Relaxed crystal structures

YNi3Ga2 (P6/mmm), relaxed in PBE:
{"group": "P6/mmm", "cell": {"a": 8.953, "c": 3.923}, "sites": [["Y", "1a", 0, 0, 0], ["Y", "2d", "1/3", "2/3", 0.5], ["Ni", "3f", 0.5, 0, 0], ["Ni", "6l", 0.1801, 0.3602, 0], ["Ga", "6k", 0.3164, 0, 0.5]]}

YNi (Pnma), relaxed in PBE:
{"group": "Pnma", "cell": {"a": 7.146, "b": 4.145, "c": 5.481}, "sites": [["Y", "4c", 0.1802, 0.25, 0.1329], ["Ni", "4c", 0.0361, 0.25, 0.6227]]}

Ni7Ga9 (P-31m), relaxed in PBE:
{"group": "P-31m", "cell": {"a": 7.071, "c": 4.977}, "sites": [["Ni", "1b", 0, 0, 0.5], ["Ni", "6k", 0.3296, 0, 0.1486], ["Ga", "1a", 0, 0, 0], ["Ga", "2c", "1/3", "2/3", 0], ["Ga", "6k", 0.3444, 0, 0.648]]}

Ni7Ga8 (R3), relaxed in PBE:
{"group": "R3", "cell": {"a": 6.567, "c": 16.12}, "sites": [["Ni", "3a", 0, 0, 0.571], ["Ni", "9b", 0.6388, 0.5641, 0.1443], ["Ni", "9b", 0.6473, 0.5716, 0.6411], ["Ga", "3a", 0, 0, 0.4206], ["Ga", "3a", 0, 0, 0.9304], ["Ga", "9b", 0.7196, 0.1037, 0.0271], ["Ga", "9b", 0.7085, 0.105, 0.5246]]}

Ni4Ga5 (C2/m), relaxed in PBE:
{"group": "C2/m", "cell": {"a": 12.182, "b": 4.109, "c": 4.978, "beta": 105.69}, "sites": [["Ni", "4i", 0.205, 0, 0.7895], ["Ni", "4i", 0.3982, 0, 0.5793], ["Ga", "2c", 0, 0, 0.5], ["Ga", "4i", 0.1912, 0, 0.2803], ["Ga", "4i", 0.4067, 0, 0.0883]]}

YNiGa2 (Cmcm), relaxed in PBE:
{"group": "Cmcm", "cell": {"a": 4.133, "b": 10.15, "c": 6.666}, "sites": [["Y", "4c", 0, 0.4283, 0.25], ["Ni", "4c", 0, 0.71, 0.25], ["Ga", "8f", 0, 0.145, 0.054]]}

Ni4Ga5 (R-3m), relaxed in PBE:
{"group": "R-3m", "cell": {"a": 4.086, "c": 25.094}, "sites": [["Ni", "6c", 0, 0, 0.2043], ["Ni", "6c", 0, 0, 0.4013], ["Ga", "3b", 0, 0, 0.5], ["Ga", "6c", 0, 0, 0.0977], ["Ga", "6c", 0, 0, 0.3044]]}

Ni7Ga9 (R3), relaxed in PBE:
{"group": "R3", "cell": {"a": 6.746, "c": 16.12}, "sites": [["Ga", "3a", 0, 0, 0.071], ["Ni", "3a", 0, 0, 0.5675], ["Ni", "9b", 0.657, 0.6016, 0.1393], ["Ni", "9b", 0.6268, 0.584, 0.6423], ["Ga", "3a", 0, 0, 0.4152], ["Ga", "3a", 0, 0, 0.907], ["Ga", "9b", 0.6839, 0.1032, 0.0267], ["Ga", "9b", 0.7042, 0.0868, 0.5335]]}
